Relaxed surfaces of Co4Pt3 (I4/mmm)

Miller indices refer to the conventional cell with roughly a = 2.7 Å, c = 25.4 Å. A slab's termination, or an adsorbate's site, needn't be the most stable one. Unless it was free, the lattice is the bulk crystal's, which may come from another functional.

A (001) slab (4 Co and 3 Pt atoms, net moment 8.9 μB), relaxed in r2SCAN:
7
Lattice="2.6752 0 0 0 2.6752 0 0 0 24.6748" pbc="T T F"
Pt 0 0 7.149
Co 1.338 1.338 8.931
Co 0 0 10.487
Pt 1.338 1.338 12.337
Co 0 0 14.188
Co 1.338 1.338 15.744
Pt 0 0 17.525

A (105) slab (20 Co and 15 Pt atoms, net moment 44.2 μB), relaxed in r2SCAN with the first 13 atoms held:
35
Lattice="2.6752 0 0 -1.3376 14.2581 0 0 0 25.5804" pbc="T T F"
Pt 0 2.74 10.875
Pt 1.338 0.225 11.054
Co 1.338 12.25 11.383
Co 0 10.251 11.835
Pt 1.338 7.984 12.146
Co 0 5.717 12.456
Co 1.338 3.718 12.909
Pt 0 1.485 13.238
Pt 0 13.228 13.416
Co 1.338 10.995 13.745
Co 0 8.996 14.198
Pt 1.338 6.729 14.508
Co 0 4.462 14.819
Pt 1.319 10.395 7.408
Co -0.012 12.581 7.385
Co -0.026 8.118 7.876
Co 1.362 6.127 8.326
Pt 0.007 3.94 8.421
Pt 1.34 1.491 8.639
Co 1.329 13.531 9.093
Co 0.006 11.456 9.466
Pt 1.332 9.2 9.817
Co 0.011 6.9 10.159
Co 1.347 4.911 10.474
Co 1.34 2.445 15.294
Pt 0.003 0.217 15.588
Pt 0.006 11.981 15.768
Co 1.327 9.757 16.086
Co 0.017 7.721 16.501
Pt 1.342 5.469 16.911
Co 0.017 3.297 17.043
Co 1.321 1.254 17.508
Pt 1.353 13.262 17.989
Co 1.354 8.664 18.186
Pt 0.011 10.823 18.21

A (103) slab (20 Co and 15 Pt atoms, net moment 44.3 μB), relaxed in r2SCAN:
35
Lattice="2.6752 0 0 -1.3376 13.2161 0 0 0 26.4861" pbc="T T F"
Co 1.317 7.565 7.444
Co -0.004 12.865 7.647
Pt -0.017 5.395 7.76
Pt 1.319 10.701 8.04
Pt 1.322 2.991 8.365
Co -0.027 8.662 9.038
Co -0.019 0.899 9.208
Co 1.332 6.659 9.659
Co -0.001 12.148 9.838
Pt -0.009 4.521 10.356
Pt 1.329 10.097 10.767
Pt 1.332 2.16 11.034
Co 0.01 7.872 11.368
Co -1.333 13.181 11.585
Co 1.334 5.951 12.052
Co 0.002 11.433 12.652
Pt -0.001 3.855 12.965
Pt 1.338 9.155 13.243
Pt 1.338 1.239 13.521
Co -0.002 6.877 13.834
Co 1.341 12.359 14.434
Co 1.333 5.129 14.901
Co -0.01 10.438 15.118
Pt 0.006 2.934 15.452
Pt 1.346 8.213 15.719
Pt 1.347 0.573 16.13
Co 0.001 6.162 16.649
Co 1.343 11.651 16.827
Co 1.356 4.194 17.278
Co 0.027 9.648 17.449
Pt 0.016 2.103 18.121
Pt 1.357 7.609 18.446
Pt 0.017 12.914 18.726
Co 0.004 5.444 18.839
Co 1.358 10.745 19.042

A (001) slab (12 Co and 9 Pt atoms, net moment 27 μB), relaxed in r2SCAN:
21
Lattice="2.6752 0 0 0 8.0255 0 0 0 24.6748" pbc="T T F"
Pt 1.449 2.678 6.971
Pt 0.112 5.144 7.095
Pt 0.112 0.241 7.176
Co 1.449 6.669 8.752
Co 1.449 4.149 9.042
Co 1.449 1.269 9.126
Co 0.112 2.766 10.446
Co 0.112 5.442 10.536
Co 0.112 7.855 10.481
Pt 1.449 1.335 12.212
Pt 1.449 4.017 12.339
Pt 1.449 6.7 12.467
Co 0.112 2.593 14.142
Co 0.112 0.18 14.198
Co 0.112 5.269 14.232
Co 1.449 3.886 15.637
Co 1.449 6.766 15.553
Co 1.449 1.366 15.927
Pt 0.112 7.794 17.502
Pt 0.112 2.891 17.583
Pt 1.449 5.356 17.707
